Relaxed surfaces of Ca2In (P63/mmc)

Miller indices refer to the conventional cell with roughly a = 5.5 Å, c = 7.1 Å. A slab's termination, or an adsorbate's site, needn't be the most stable one. Unless it was free, the lattice is the bulk crystal's, which may come from another functional.

A (11-20) slab (20 Ca and 10 In atoms), relaxed in r2SCAN with the first 6 atoms held:
30
Lattice="7.1374 0 0 0 9.6078 0 0 0 26.1141" pbc="T T F"
Ca 0 0 13.057
Ca 3.569 0 13.057
In 1.784 3.203 13.057
Ca 5.353 3.203 13.057
Ca 1.784 6.405 13.057
In 5.353 6.405 13.057
Ca 5.353 3.469 7.23
Ca 1.784 6.139 7.23
In 1.784 2.948 7.595
In 5.353 6.66 7.595
Ca 0 0 7.681
Ca 3.569 0 7.681
In 5.353 1.734 10.086
In 1.784 7.873 10.086
Ca 0 4.804 10.212
Ca 3.569 4.804 10.212
Ca 1.784 1.557 10.391
Ca 5.353 8.05 10.391
Ca 1.784 1.557 15.723
Ca 5.353 8.05 15.723
Ca 0 4.804 15.902
Ca 3.569 4.804 15.902
In 5.353 1.734 16.028
In 1.784 7.873 16.028
Ca 0 0 18.433
Ca 3.569 0 18.433
In 1.784 2.948 18.519
In 5.353 6.66 18.519
Ca 5.353 3.469 18.884
Ca 1.784 6.139 18.884

A (10-12) slab (20 Ca and 10 In atoms), relaxed in r2SCAN with the first 6 atoms held:
30
Lattice="5.547 0 0 0 11.9687 0 0 0 27.4338" pbc="T T F"
Ca 0 0.179 13.239
In 2.774 6.163 13.239
Ca 2.774 2.528 13.717
Ca 0 8.512 13.717
Ca 0 4.878 14.194
In 2.774 10.862 14.194
Ca 0 7.877 7.504
Ca 0 4.131 7.935
In 2.774 2.074 8.058
Ca 2.774 10.094 8.113
In 2.774 6.628 8.417
Ca 0 0.611 8.57
In 0 9.892 10.186
Ca 2.774 4.21 10.479
Ca 0 6.411 10.778
Ca 2.774 0.338 10.905
In 0 2.787 11.239
Ca 2.774 8.758 11.453
Ca 2.774 8.267 15.981
In 0 2.27 16.194
Ca 2.774 4.719 16.529
Ca 0 10.614 16.656
Ca 2.774 0.846 16.955
In 0 7.133 17.248
Ca 0 4.445 18.864
In 2.774 10.397 19.017
Ca 2.774 6.931 19.321
In 2.774 2.983 19.376
Ca 0 0.926 19.498
Ca 0 9.148 19.929

A (11-24) slab (28 Ca and 14 In atoms), relaxed in r2SCAN with the first 18 atoms held:
42
Lattice="9.6078 0 0 0 13.1917 0 0 0 24.0237" pbc="T T F"
Ca 1.601 0.564 10.511
In 8.006 0.564 10.511
Ca 0 3.862 10.511
In 1.601 7.16 10.511
Ca 8.006 7.16 10.511
Ca 0 10.458 10.511
Ca 4.804 1.529 12.012
Ca 3.203 4.827 12.012
In 6.405 4.827 12.012
Ca 4.804 8.125 12.012
In 3.203 11.423 12.012
Ca 6.405 11.423 12.012
In 1.601 2.495 13.512
Ca 8.006 2.495 13.512
Ca 0 5.793 13.512
Ca 1.601 9.09 13.512
In 8.006 9.09 13.512
Ca 0 12.388 13.512
Ca 0.526 1.924 7.419
Ca 9.082 8.52 7.419
In 8.353 5.289 7.809
Ca 1.845 5.46 7.794
In 1.255 11.884 7.809
Ca 7.763 12.056 7.794
Ca 5.201 6.198 8.865
Ca 4.407 12.794 8.865
Ca 6.473 2.9 9.01
Ca 3.134 9.496 9.01
In 3.271 2.936 9.143
In 6.336 9.532 9.143
In 6.336 0.123 14.881
In 3.271 6.718 14.881
Ca 3.134 0.158 15.014
Ca 6.473 6.754 15.014
Ca 5.201 3.456 15.158
Ca 4.407 10.052 15.158
Ca 1.845 4.194 16.229
In 8.353 4.366 16.215
Ca 7.763 10.79 16.229
In 1.255 10.961 16.215
Ca 9.082 1.134 16.605
Ca 0.526 7.73 16.605

A (10-11) slab (32 Ca and 16 In atoms), relaxed in r2SCAN with the first 22 atoms held:
48
Lattice="9.0394 0 0 -3.4039 10.559 0 0 0 30.9611" pbc="T T F"
Ca 5.342 4.636 11.827
Ca 3.64 9.916 11.827
In 5.342 1.722 13.156
In 3.64 7.002 13.156
Ca 2.232 3.633 13.488
Ca 0.53 8.913 13.488
In 0.823 0.265 13.82
In -0.879 5.545 13.82
Ca 8.16 2.631 15.148
Ca 6.458 7.91 15.148
Ca 5.049 4.542 15.481
Ca 3.347 9.821 15.481
Ca 3.64 1.174 15.813
Ca 1.938 6.453 15.813
In 1.938 3.539 17.141
In 0.237 8.818 17.141
Ca 0.53 0.171 17.473
Ca -1.172 5.45 17.473
In 6.458 2.082 17.805
In 4.756 7.361 17.805
Ca 4.756 4.447 19.134
Ca 3.054 9.727 19.134
Ca 2.683 0.847 7.758
Ca -1.359 7.846 8.04
Ca 0.154 3.448 8.086
In 6.758 5.099 9.185
Ca 3.842 7.127 9.184
In 5.548 10.512 9.201
Ca 5.808 1.781 9.355
In 2.995 3.743 9.577
In 1.02 9.195 9.737
Ca 0.852 6.091 10.982
Ca 2.694 0.902 11.24
Ca -2.389 8.022 11.474
Ca -0.646 2.659 11.573
Ca 3.408 1.145 19.388
Ca 1.746 6.342 19.487
Ca 0.067 2.902 19.721
Ca -1.495 8.272 19.979
In -1.662 5.169 21.224
In 8.805 0.062 21.384
Ca 5.992 2.023 21.606
In 2.848 3.851 21.76
Ca 4.554 7.236 21.777
In 1.639 9.264 21.776
Ca 2.607 0.357 22.875
Ca 0.717 6.517 22.921
Ca 0.078 2.957 23.203

A (21-32) slab (28 Ca and 14 In atoms), relaxed in r2SCAN:
42
Lattice="9.0394 0 0 -2.2316 13.0016 0 0 0 25.2691" pbc="T T F"
Ca 3.45 2.475 7.736
Ca 4.954 11.987 7.651
In 5.911 4.735 7.88
Ca 7.304 7.693 8.028
Ca 2.277 9.558 8.047
In 0.277 1.25 8.413
In 2.189 12.673 9.124
Ca 0.423 4.401 9.232
Ca 3.609 6.474 9.158
Ca -0.676 11.074 9.419
Ca 6.416 2.236 9.624
In 5.191 9.358 9.699
In 0.634 7.77 10.331
Ca 2.057 1.39 10.895
Ca 6.779 5.784 10.939
Ca 5.677 12.331 11.147
In 3.807 4.073 11.194
Ca 2.387 10.46 11.39
In 8.24 2.763 12.178
Ca 7.124 9.211 12.462
Ca 5.106 0.876 12.635
Ca 3.99 7.377 12.635
Ca 0.856 5.543 12.807
In -0.259 11.991 13.092
Ca 5.593 4.295 13.879
Ca 2.303 2.423 14.122
In 4.173 10.681 14.075
Ca 1.201 8.97 14.33
Ca 8.155 0.363 14.374
In 7.346 6.985 14.938
In 2.789 5.396 15.571
Ca 1.564 12.518 15.646
Ca -0.383 3.68 15.85
Ca -1.482 10.354 16.037
In 5.792 2.081 16.146
Ca 4.371 8.28 16.111
In 0.895 0.502 16.856
Ca 5.703 5.196 17.222
Ca 0.676 7.061 17.241
In 2.069 10.02 17.389
Ca 4.53 12.28 17.533
Ca 3.026 2.767 17.618

A (11-21) slab (40 Ca and 20 In atoms), relaxed in r2SCAN with the first 22 atoms held:
60
Lattice="9.0394 0 0 1.1724 16.2774 0 0 0 27.946" pbc="T T F"
Ca 7.631 4.665 12.034
In 9.333 7.377 12.034
Ca 3.697 12.803 12.034
In 5.399 15.516 12.034
Ca 7.337 1.068 12.68
Ca 3.404 9.206 12.68
In 1.409 2.897 13.327
Ca 3.111 5.61 13.327
In 6.515 11.035 13.327
Ca 8.217 13.748 13.327
Ca 6.222 7.439 13.973
Ca 2.288 15.577 13.973
Ca 4.227 1.129 14.619
In 5.929 3.842 14.619
Ca 9.333 9.268 14.619
In 1.995 11.981 14.619
Ca 9.039 5.671 15.266
Ca 5.106 13.81 15.266
Ca 8.746 2.074 15.912
In 3.111 7.5 15.912
Ca 4.813 10.213 15.912
In 8.217 15.639 15.912
Ca 0.559 1.395 7.439
Ca 5.173 3.868 8.185
Ca 1.069 12.2 8.17
In 3.44 1.332 8.678
In 8.797 9.386 8.791
Ca 3.838 14.524 8.913
Ca 7.863 6.324 8.965
Ca 2.565 7.987 9.334
Ca 6.311 0.017 9.355
In 7.858 2.875 9.526
In 3.711 11.014 9.524
Ca 1.744 4.319 10.122
Ca 6.792 12.542 10.167
In 4.853 6.083 10.638
In 9.868 14.271 10.579
Ca 6.286 9.038 10.701
Ca 1.26 0.843 10.865
Ca 4.517 2.742 11.488
Ca 9.604 10.924 11.515
Ca 7.945 12.092 16.431
Ca 2.821 3.997 16.457
Ca 6.077 5.895 17.081
Ca 2.224 13.979 17.245
In 2.485 0.656 17.308
In 7.682 8.745 17.366
Ca 5.594 2.419 17.824
Ca 1.718 10.474 17.779
In 8.519 3.864 18.42
In 4.799 12.002 18.422
Ca 1.027 6.722 18.591
Ca 5.945 15.029 18.612
Ca 8.514 0.415 18.981
Ca 4.672 8.492 19.032
In 8.752 13.63 19.155
In 3.897 5.407 19.268
Ca 2.164 2.871 19.761
Ca 7.441 10.816 19.776
Ca 6.779 5.344 20.507

A (21-31) slab (24 Ca and 12 In atoms), relaxed in r2SCAN with the first 15 atoms held:
36
Lattice="9.0394 0 0 0.5296 11.957 0 0 0 25.4313" pbc="T T F"
Ca 4.227 1.721 10.883
Ca 5.049 10.027 11.029
Ca 5.342 6.376 11.176
In 7.044 3.727 11.762
Ca 7.337 0.075 11.909
In 8.16 8.381 12.056
Ca 0.823 5.732 12.642
Ca 1.116 2.081 12.789
Ca 1.938 10.386 12.936
In 3.64 7.738 13.522
Ca 3.934 4.086 13.669
In 4.227 0.435 13.815
Ca 6.458 9.743 14.402
Ca 6.751 6.092 14.549
Ca 7.044 2.44 14.695
Ca 4.339 10.346 7.611
Ca 2.66 1.855 7.802
In 5.786 0.816 8.352
Ca 5.301 4.294 8.444
In 5.928 7.773 8.535
Ca 8.255 10.094 8.801
Ca 8.567 2.174 9.412
Ca 8.471 5.945 9.391
In 2.1 11.461 9.841
In 2.324 4.341 10.052
Ca 2.374 7.937 10.09
In 9.269 11.551 15.264
In 0.547 4.624 15.523
Ca 9.352 8.139 15.587
Ca 3.397 10.08 16.128
Ca 1.861 1.836 16.327
Ca 3.4 5.992 16.609
In 4.777 3.01 16.743
In 5.909 8.089 17.009
Ca 6.634 11.935 17.166
Ca 7.211 4.898 17.731

A (11-22) slab (20 Ca and 10 In atoms), relaxed in r2SCAN:
30
Lattice="9.0394 0 0 0 9.6078 0 0 0 25.9696" pbc="T T F"
Ca 8.812 0.732 7.612
Ca 2.051 6.138 8.658
Ca 6.158 7.853 8.695
In 6.016 1.412 8.888
In 1.546 3.029 8.986
Ca 7.517 4.436 9.498
Ca 2.895 0.116 9.594
In 8.925 7.846 10.421
Ca 4.277 3.381 10.754
In 4.327 6.587 10.907
Ca 8.861 1.459 11.056
Ca 5.63 0.041 11.788
Ca 1.102 4.852 11.904
In 2.525 1.802 12.985
In 7.044 3.205 12.985
Ca 7.044 6.43 12.985
Ca 2.525 8.139 12.985
Ca 3.947 4.852 14.066
Ca 8.459 0.041 14.182
Ca 5.228 1.459 14.914
In 0.722 6.587 15.063
Ca 0.772 3.381 15.215
In 5.164 7.846 15.548
Ca 2.154 0.116 16.375
Ca 6.572 4.436 16.471
In 3.503 3.029 16.983
In 8.073 1.412 17.082
Ca 2.999 6.138 17.311
Ca 7.931 7.853 17.275
Ca 5.277 0.732 18.357

A (10-10) slab (24 Ca and 12 In atoms), relaxed in r2SCAN with the first 16 atoms held:
36
Lattice="7.1374 0 0 0 11.0941 0 0 0 29.4316" pbc="T T F"
Ca 0 2.774 12.314
Ca 3.569 2.774 12.314
Ca 0 8.321 12.314
Ca 3.569 8.321 12.314
Ca 1.784 0 13.915
In 5.353 0 13.915
Ca 1.784 5.547 13.915
In 5.353 5.547 13.915
In 1.784 2.774 15.516
Ca 5.353 2.774 15.516
In 1.784 8.321 15.516
Ca 5.353 8.321 15.516
Ca 0 0 17.118
Ca 3.569 0 17.118
Ca 0 5.547 17.118
Ca 3.569 5.547 17.118
Ca 3.77 0 7.84
Ca 3.77 5.547 7.84
Ca 1.217 2.774 8.969
Ca 1.217 8.321 8.969
In 4.818 2.774 9.176
In 4.818 8.321 9.176
In 1.961 0 10.654
Ca 5.729 0 10.671
In 1.961 5.547 10.654
Ca 5.729 5.547 10.671
Ca 2.16 2.774 18.761
In 5.53 2.774 18.778
Ca 2.16 8.321 18.761
In 5.53 8.321 18.778
In 1.249 0 20.256
In 1.249 5.547 20.256
Ca 4.785 0 20.463
Ca 4.785 5.547 20.463
Ca 0.201 2.774 21.592
Ca 0.201 8.321 21.592

A (11-23) slab (48 Ca and 24 In atoms), relaxed in r2SCAN with the first 26 atoms held:
72
Lattice="11.9687 0 0 4.2562 17.5998 0 0 0 25.8547" pbc="T T F"
Ca 4.256 7.11 11.122
Ca 12.369 15.91 11.122
Ca 1.907 4.332 11.573
In 12.59 7.265 11.573
Ca 10.019 13.132 11.573
In 8.734 16.065 11.573
Ca 10.241 4.488 12.024
Ca 6.384 13.287 12.024
In 7.891 1.71 12.476
Ca 6.606 4.643 12.476
In 4.035 10.51 12.476
Ca 14.718 13.443 12.476
Ca 4.256 1.865 12.927
Ca 12.369 10.665 12.927
In 0.621 2.021 13.379
Ca 10.019 7.887 13.379
In 8.734 10.82 13.379
Ca 6.163 16.687 13.379
Ca 6.384 8.043 13.83
Ca 14.497 16.843 13.83
In 4.035 5.265 14.282
Ca 2.749 8.198 14.282
In 12.147 14.065 14.282
Ca 10.862 16.998 14.282
Ca 12.369 5.42 14.733
Ca 8.512 14.22 14.733
Ca 11.152 1.042 7.266
Ca 14.326 14.934 8.244
Ca 2.398 5.568 8.307
Ca 6.308 6.23 8.345
Ca 10.468 14.573 8.34
In 12.64 17.526 8.287
In 4.614 8.895 8.446
Ca 10.679 6.424 9.044
Ca 6.699 15.355 8.994
In 11.803 3.525 9.076
Ca 8.256 3.211 9.19
In 7.909 12.459 9.169
Ca 4.363 12.089 9.259
Ca 5.747 0.755 9.79
Ca 13.822 9.568 9.773
In 4.68 3.794 9.894
In 12.719 12.582 9.881
Ca 2.037 1.227 10.042
Ca 10.117 9.985 10.056
Ca 10.548 1.072 10.815
In 8.096 7.002 10.816
Ca 6.699 9.88 10.762
In 4.131 15.782 10.775
In 8.529 5.529 15.039
Ca 6.077 11.458 15.039
Ca 9.926 2.65 15.092
In 4.782 14.348 15.08
Ca 6.508 2.545 15.799
Ca 14.588 11.303 15.813
In 11.945 8.736 15.961
In 8.162 17.548 15.973
Ca 2.803 2.962 16.081
Ca 10.878 11.776 16.065
Ca 0.294 0.441 16.596
In 8.716 0.071 16.686
Ca 8.369 9.319 16.664
Ca 5.946 6.106 16.811
In 4.822 9.005 16.779
Ca 14.182 14.775 16.861
In 12.011 3.635 17.409
Ca 10.317 6.3 17.51
Ca 2.258 6.962 17.548
Ca 10.414 15.557 17.515
In 8.241 12.604 17.567
Ca 6.555 15.196 17.611
Ca 5.473 11.488 18.589

A (0001) slab (8 Ca and 4 In atoms), relaxed in r2SCAN with the first 6 atoms held:
12
Lattice="5.547 0 0 -2.7735 4.8039 0 0 0 27.5104" pbc="T T F"
In 2.774 1.601 11.079
Ca 0 3.203 11.079
Ca 0 0 12.863
Ca 2.774 1.601 14.647
In 0 3.203 14.647
Ca 0 0 16.432
Ca 2.774 1.601 7.311
In 0 3.203 7.915
Ca 0 0 9.103
Ca 0 3.203 17.96
In 2.774 1.601 18.477
Ca 0 0 19.97

A (22-41) slab (64 Ca and 32 In atoms), relaxed in r2SCAN with the first 34 atoms held:
96
Lattice="15.3146 0 0 -6.0275 18.2457 0 0 0 25.9104" pbc="T T F"
In 3.985 3.003 11.254
Ca 1.976 9.085 11.254
In 0.971 12.126 11.254
Ca -1.038 18.208 11.254
Ca 4.644 6.593 11.594
Ca 1.63 15.716 11.594
In 8.316 1.061 11.934
Ca 7.311 4.102 11.934
In 5.302 10.184 11.934
Ca 4.298 13.225 11.934
Ca 7.97 7.692 12.275
Ca 4.956 16.815 12.275
Ca 11.642 2.16 12.615
In 10.638 5.201 12.615
Ca 8.629 11.282 12.615
In 7.624 14.323 12.615
Ca 11.296 8.791 12.955
Ca 8.283 17.914 12.955
In -0.346 3.259 13.296
Ca -1.351 6.299 13.296
In -3.36 12.381 13.296
Ca -4.364 15.422 13.296
Ca 2.322 0.767 13.636
Ca -0.692 9.89 13.636
Ca 2.98 4.357 13.976
In 1.976 7.398 13.976
Ca -0.033 13.48 13.976
In -1.038 16.521 13.976
Ca 5.648 1.866 14.317
Ca 2.634 10.989 14.317
In 6.307 5.456 14.657
Ca 5.302 8.497 14.657
In 3.293 14.579 14.657
Ca 2.288 17.62 14.657
Ca 14.542 1.434 7.504
Ca 0.616 6.627 7.915
Ca -2.322 15.809 7.95
In 1.364 3.635 8.313
Ca 3.273 1.134 8.387
Ca 4.31 5.055 8.426
Ca 0.286 10.224 8.378
In -1.445 12.825 8.422
Ca 1.443 14.238 8.369
In 3.401 8.141 8.659
In 0.446 17.28 8.684
Ca 6.745 2.227 9.042
Ca 6.628 8.665 9.056
Ca 3.716 11.345 9.057
Ca 3.687 17.798 9.057
In 7.707 5.637 9.3
In 4.681 14.741 9.286
Ca 10.091 3.323 9.75
Ca 10.779 7.133 9.75
Ca 7.052 12.463 9.768
Ca 7.74 16.266 9.754
In 12.616 1.016 9.917
In 9.522 10.12 9.937
Ca 10.556 13.465 10.136
Ca 13.566 4.323 10.193
In -1.155 7.749 10.425
In -4.211 16.883 10.384
Ca -2.512 10.698 10.491
Ca 0.651 1.659 10.673
Ca 1.414 5.41 11.085
Ca -1.614 14.521 11.123
Ca 8.878 3.049 14.826
Ca 5.878 12.184 14.787
Ca 9.64 6.8 15.238
Ca 6.776 16.007 15.419
In 11.447 0.71 15.485
In 8.475 9.822 15.526
Ca 12.04 4.137 15.717
Ca 9.023 13.24 15.774
In -2.324 7.443 15.993
In -5.258 16.584 15.974
Ca -2.788 14.242 16.142
Ca 14.827 1.327 16.16
Ca 0.2 5.136 16.161
Ca 11.839 10.439 16.156
In 2.585 2.822 16.611
In -0.417 11.964 16.624
Ca 3.547 6.232 16.869
Ca 0.577 8.907 16.854
Ca 0.548 15.36 16.854
Ca -2.364 18.04 16.855
In 3.818 9.425 17.227
In 6.891 0.318 17.251
Ca 5.981 3.404 17.485
Ca 7.018 7.325 17.524
Ca 2.821 12.467 17.542
In 5.709 13.88 17.489
Ca 3.978 16.481 17.532
In 8.928 4.824 17.597
Ca 9.676 1.832 17.996
Ca 6.586 10.896 17.96
Ca 11.064 7.025 18.407

A (21-31) slab (48 Ca and 24 In atoms), relaxed in r2SCAN with the first 30 atoms held:
72
Lattice="11.9687 0 0 -0.8 18.0612 0 0 0 25.5779" pbc="T T F"
Ca 1.507 4.884 10.883
Ca 1.107 13.915 10.883
Ca 9.841 4.43 11.029
Ca 9.441 13.46 11.029
Ca 6.206 3.976 11.176
Ca 5.806 13.006 11.176
In 3.635 2.158 11.762
In 3.235 11.189 11.762
Ca 0 1.704 11.909
Ca -0.4 10.734 11.909
In 8.334 1.249 12.056
In 7.934 10.28 12.056
Ca 5.363 8.462 12.642
Ca 4.963 17.493 12.642
Ca 1.728 8.008 12.789
Ca 1.328 17.039 12.789
Ca 10.062 7.554 12.936
Ca 9.662 16.584 12.936
In 7.491 5.736 13.522
In 7.091 14.767 13.522
Ca 3.856 5.282 13.669
Ca 3.456 14.312 13.669
In 0.221 4.827 13.815
In -0.179 13.858 13.815
Ca 9.619 3.01 14.402
Ca 9.219 12.04 14.402
Ca 5.984 2.555 14.549
Ca 5.584 11.586 14.549
Ca 2.349 2.101 14.695
Ca 1.949 11.132 14.695
Ca 9.872 13.988 7.634
Ca 10.716 5.227 7.771
Ca 1.252 15.345 7.773
Ca 3.928 4.086 8.398
In 7.795 3.603 8.525
In 0.405 12.088 8.453
Ca 3.717 12.795 8.508
In 7.283 12.399 8.578
In 0.69 2.89 8.713
Ca 9.975 1.126 8.928
Ca 9.693 10.176 8.863
Ca 1.817 9.141 9.285
Ca 5.988 0.922 9.367
Ca 2.301 0.338 9.502
Ca 5.577 9.813 9.484
In 10.812 16.376 9.831
Ca 7.698 6.952 10.038
In 3.726 15.86 10.015
Ca 7.214 15.996 10.019
In 11.16 7.44 10.052
In 4.186 6.763 10.293
In 11.639 0.222 15.284
Ca 8.127 0.034 15.54
In 3.865 17.606 15.526
Ca 7.811 9.05 15.559
In 11.299 9.187 15.563
In 4.213 8.671 15.747
Ca 1.555 6.647 16.076
Ca 9.448 15.234 16.094
Ca 9.837 6.064 16.211
Ca 1.239 15.905 16.293
Ca 5.85 5.859 16.65
Ca 5.332 14.87 16.714
In 3.167 4.095 16.865
In 7.742 12.647 17
In 8.03 3.383 17.053
Ca 11.308 12.252 17.07
In 2.651 12.959 17.125
Ca -0.072 2.899 17.18
Ca 5.109 1.758 17.807
Ca 1.804 9.702 17.805
Ca 5.153 11.059 17.944

A (21-33) slab (64 Ca and 32 In atoms), relaxed in r2SCAN with the first 34 atoms held:
96
Lattice="14.6761 0 0 2.0966 17.9569 0 0 0 26.567" pbc="T T F"
Ca 12.58 2.253 11.239
Ca 13.628 11.232 11.239
In 9.435 2.621 11.72
In 10.483 11.599 11.72
Ca 1.048 0.468 11.84
Ca 2.097 9.446 11.84
In 8.386 7.293 11.96
In 9.435 16.272 11.96
Ca 5.241 7.661 12.442
Ca 6.29 16.639 12.442
Ca 11.531 5.508 12.562
Ca 12.58 14.486 12.562
Ca 3.145 3.355 12.682
Ca 4.193 12.333 12.682
In 14.676 3.722 13.163
In 15.724 12.701 13.163
Ca 6.29 1.569 13.283
Ca 7.338 10.548 13.283
In 13.628 8.395 13.404
In 14.676 17.373 13.404
Ca 10.483 8.762 13.885
Ca 11.531 17.741 13.885
Ca 2.097 6.609 14.005
Ca 3.145 15.588 14.005
Ca 8.386 4.457 14.125
Ca 9.435 13.435 14.125
In 5.241 4.824 14.607
In 6.29 13.802 14.607
Ca 11.531 2.671 14.727
Ca 12.58 11.649 14.727
In 3.145 0.518 14.847
In 4.193 9.497 14.847
Ca 14.676 0.885 15.328
Ca 15.724 9.864 15.328
Ca 14.702 15.933 7.387
Ca 10.891 2.476 8.095
In 7.736 3.567 8.166
Ca 11.895 11.466 8.161
In 8.774 12.588 8.221
Ca 4.547 3.546 8.314
Ca 5.582 12.544 8.337
Ca 3.82 17.392 8.447
Ca 2.711 8.322 8.476
In 13.506 0.493 8.914
Ca 6.185 7.073 8.966
Ca 7.248 16.049 8.97
In 14.412 9.221 9.053
Ca 0.889 3.302 9.442
In 12.647 5.025 9.445
In 13.7 13.89 9.428
Ca 1.941 12.287 9.466
Ca 10.666 14.569 9.575
Ca 9.544 5.477 9.68
Ca 7.276 0.96 9.893
Ca 8.269 9.968 9.904
In 3.94 1.143 10.227
In 4.929 10.089 10.18
In 3.388 5.826 10.388
In 4.42 14.855 10.385
Ca 11.661 8.375 10.453
Ca 12.819 17.4 10.465
Ca 14.872 6.521 11.015
Ca 15.906 15.489 10.987
Ca 6.412 4.449 11.235
Ca 7.496 13.452 11.237
Ca 7.215 7.668 15.332
Ca 8.228 16.622 15.33
Ca 13.432 5.596 15.552
Ca 14.494 14.585 15.58
Ca 1.967 3.742 16.114
Ca 2.905 12.674 16.102
In 10.239 6.291 16.179
In 11.305 15.219 16.182
In 9.687 10.974 16.34
In 8.698 2.028 16.387
Ca 5.359 2.149 16.663
Ca 6.351 11.157 16.674
Ca 4.084 6.64 16.887
Ca 5.059 15.505 16.992
In 0.98 7.092 17.122
Ca 12.739 8.815 17.125
In 2.024 16.184 17.139
Ca 13.783 17.787 17.101
In 13.892 2.896 17.514
Ca 7.443 5.044 17.601
Ca 8.476 14.025 17.597
In 14.798 11.624 17.653
Ca 10.916 3.795 18.091
Ca 11.905 12.682 18.12
Ca 10.142 17.53 18.23
Ca 9.081 8.571 18.253
In 6.951 17.486 18.346
Ca 1.732 0.651 18.406
In 5.892 8.55 18.401
Ca 2.737 9.641 18.472
Ca 15.698 14.141 19.18

A (11-21) slab (20 Ca and 10 In atoms), relaxed in r2SCAN with the first 12 atoms held:
30
Lattice="9.0394 0 0 3.9335 8.1387 0 0 0 27.2997" pbc="T T F"
Ca 8.453 5.303 11.388
Ca 4.227 0.761 12.034
In 2.525 3.474 12.034
Ca 11.271 7.071 12.68
In 7.044 2.529 13.327
Ca 5.342 5.242 13.327
Ca 1.116 0.7 13.973
Ca 9.862 4.297 14.619
In 8.16 7.01 14.619
Ca 3.934 2.468 15.266
Ca 7.044 0.639 15.912
In 3.64 6.065 15.912
Ca 8.017 1.058 7.437
Ca 7.734 6.315 8.09
In 9.302 3.663 8.624
Ca 2.743 1.637 8.927
Ca 11.724 5.67 9.365
In 5.869 0.151 9.486
Ca 5.84 3.433 10.087
In 5.557 6.941 10.528
Ca 8.808 1.509 10.85
Ca 6.699 4.269 16.413
Ca 6.44 8.072 17.212
In 9.534 2.519 17.305
Ca 9.347 6.097 17.786
In 5.371 1.34 18.401
Ca 3.212 3.744 18.633
Ca 12.412 7.857 19
In 5.697 5.68 19.131
Ca 7.572 3.227 19.734

A (22-41) slab (32 Ca and 16 In atoms), relaxed in r2SCAN with the first 18 atoms held:
48
Lattice="9.6078 0 0 4.8039 14.5417 0 0 0 25.5701" pbc="T T F"
Ca 4.804 2.974 10.913
Ca 1.601 4.726 11.254
In 8.006 4.726 11.254
Ca 4.804 6.477 11.594
Ca 8.006 8.229 11.934
In 11.209 8.229 11.934
Ca 4.804 9.981 12.275
In 8.006 11.732 12.615
Ca 11.209 11.732 12.615
Ca 4.804 13.484 12.955
Ca 3.203 0.694 13.296
In 6.405 0.694 13.296
Ca 9.608 2.445 13.636
In 3.203 4.197 13.976
Ca 6.405 4.197 13.976
Ca 9.608 5.948 14.317
Ca 3.203 7.7 14.657
In 6.405 7.7 14.657
Ca 13.061 14.263 7.549
Ca 3.496 2.556 7.739
In 6.598 2.361 8.24
Ca 9.596 3.436 8.371
Ca 6.157 5.611 8.406
In 2.938 5.662 8.619
Ca 9.61 7.055 9.037
Ca 3.47 8.969 9.06
In 6.687 8.96 9.258
Ca 9.63 10.564 9.763
Ca 6.231 12.359 9.773
In 12.627 12.235 9.906
Ca 9.793 14.179 10.115
In 1.861 1.223 10.291
Ca 8.208 1.172 10.686
Ca 9.514 9.4 14.743
Ca 6.139 11.433 15.41
In 12.52 11.086 15.485
Ca 9.468 12.717 15.731
In 1.81 0.172 15.952
Ca 4.813 1.803 16.154
Ca 12.999 14.474 16.155
In 7.743 3.294 16.597
Ca 1.348 3.368 16.846
Ca 4.801 5.325 16.84
In 11.47 6.585 17.227
In 7.8 9.672 17.416
Ca 4.786 8.926 17.543
Ca 8.274 6.516 17.556
Ca 10.885 9.666 17.928

A (22-41) slab (64 Ca and 32 In atoms), relaxed in r2SCAN with the first 32 atoms held:
96
Lattice="15.3146 0 0 -6.0275 18.2457 0 0 0 25.9104" pbc="T T F"
Ca 4.644 6.593 11.254
Ca 1.63 15.716 11.254
In 8.316 1.061 11.594
Ca 7.311 4.102 11.594
In 5.302 10.184 11.594
Ca 4.298 13.225 11.594
Ca 7.97 7.692 11.934
Ca 4.956 16.815 11.934
Ca 11.642 2.16 12.275
In 10.638 5.201 12.275
Ca 8.629 11.282 12.275
In 7.624 14.323 12.275
Ca 11.296 8.791 12.615
Ca 8.283 17.914 12.615
In -0.346 3.259 12.955
Ca -1.351 6.299 12.955
In -3.36 12.381 12.955
Ca -4.364 15.422 12.955
Ca 2.322 0.767 13.296
Ca -0.692 9.89 13.296
Ca 2.98 4.357 13.636
In 1.976 7.398 13.636
Ca -0.033 13.48 13.636
In -1.038 16.521 13.636
Ca 5.648 1.866 13.976
Ca 2.634 10.989 13.976
In 6.307 5.456 14.317
Ca 5.302 8.497 14.317
In 3.293 14.579 14.317
Ca 2.288 17.62 14.317
Ca 8.974 2.965 14.657
Ca 5.961 12.088 14.657
Ca 1.941 14.785 7.549
Ca -2.006 15.29 7.61
Ca 0.313 9.26 7.87
Ca 3.451 0.788 7.988
Ca 4.635 5.284 8.03
In -0.187 12.542 8.282
In 0.349 17.362 8.318
In 3.43 8.209 8.553
Ca 3.257 11.493 8.611
Ca 6.698 2.273 8.711
Ca 6.641 8.695 8.708
Ca 3.684 17.924 8.818
In 7.738 5.66 8.951
In 4.787 14.878 9.007
Ca 10.045 3.357 9.401
Ca 10.729 7.181 9.417
Ca 6.912 12.427 9.395
Ca 7.786 16.335 9.373
In 12.728 1.138 9.6
In 9.554 10.156 9.611
In -4.112 16.789 9.917
Ca -2.387 10.839 10.043
Ca 10.352 13.508 9.982
Ca 13.351 4.437 10.1
Ca 0.663 1.683 10.174
In -1.317 7.787 10.234
Ca 1.4 5.698 10.399
In 3.813 3.174 10.463
Ca -1.605 14.487 10.841
Ca 4.92 0.003 10.965
Ca 1.888 9.191 11.04
In 0.998 12.271 10.976
In 11.558 0.565 14.934
Ca 9.638 6.627 14.941
Ca 6.623 15.799 14.872
Ca 12.277 3.928 15.083
In 8.665 9.836 15.446
Ca 9.117 13.285 15.527
Ca -3.199 10.541 15.734
In -5.277 16.588 15.68
Ca -2.708 14.312 15.816
Ca -0.235 1.42 15.859
Ca 0.223 5.09 15.918
In -2.363 7.265 15.984
In 2.827 2.873 16.276
In -0.203 12.034 16.335
Ca 3.535 6.277 16.491
Ca 0.687 15.423 16.532
Ca -2.289 18.049 16.482
Ca 0.651 8.921 16.551
In 6.995 0.432 16.92
In 3.973 9.49 16.934
Ca 6.059 3.538 17.089
Ca 6.893 7.374 17.185
Ca 3.074 12.587 17.182
Ca 4.161 16.875 17.315
In 5.956 14.107 17.372
In 12.31 1.516 17.624
In 9.082 5.071 17.621
Ca 10.393 8.149 17.908
Ca 6.696 11.026 17.864
Ca 7.845 16.789 18.04
Ca 12.198 4.813 18.333
Ca 9.295 2.07 18.431
